Relaxed crystal structures

Ca4RhSn (C2/c), relaxed in r2SCAN+rVV10:
{"group": "C2/c", "cell": {"a": 9.163, "b": 13.879, "c": 6.188, "beta": 116}, "sites": [["Ca", "8f", 0.115, 0.1686, 0.0717], ["Ca", "8f", 0.2136, 0.4357, 0.3206], ["Rh", "4e", 0, 0.0022, 0.25], ["Sn", "4e", 0, 0.635, 0.25]]}

LiCa4Ni (C2/c), relaxed in r2SCAN+rVV10:
{"group": "C2/c", "cell": {"a": 9.297, "b": 13.306, "c": 6.374, "beta": 108.28}, "sites": [["Li", "4e", 0, 0.123, 0.25], ["Ca", "8f", 0.1022, 0.3345, 0.5494], ["Ca", "8f", 0.222, 0.0822, 0.8794], ["Ni", "4e", 0, 0.5006, 0.25]]}

Ce4OsGa (C2/c), relaxed in r2SCAN+rVV10:
{"group": "C2/c", "cell": {"a": 8.337, "b": 12.44, "c": 5.886, "beta": 112.62}, "sites": [["Ce", "8f", 0.1282, 0.1904, 0.0811], ["Ce", "8f", 0.2074, 0.4054, 0.3225], ["Os", "4e", 0, 0.9985, 0.25], ["Ga", "4e", 0, 0.6126, 0.25]]}

La4CoGa (C2/c), relaxed in r2SCAN+rVV10:
{"group": "C2/c", "cell": {"a": 8.842, "b": 14.136, "c": 6.215, "beta": 119.32}, "sites": [["La", "8f", 0.1193, 0.1885, 0.0824], ["La", "8f", 0.2289, 0.435, 0.3378], ["Co", "4e", 0, 0.0087, 0.25], ["Ga", "4e", 0, 0.6222, 0.25]]}

Ce4OsIr (C2/c), relaxed in r2SCAN+rVV10:
{"group": "C2/c", "cell": {"a": 8.274, "b": 11.994, "c": 6.08, "beta": 102.04}, "sites": [["Ce", "8f", 0.1145, 0.1794, 0.0341], ["Ce", "8f", 0.1871, 0.4162, 0.432], ["Os", "4e", 0, 0.9968, 0.25], ["Ir", "4e", 0, 0.6232, 0.25]]}
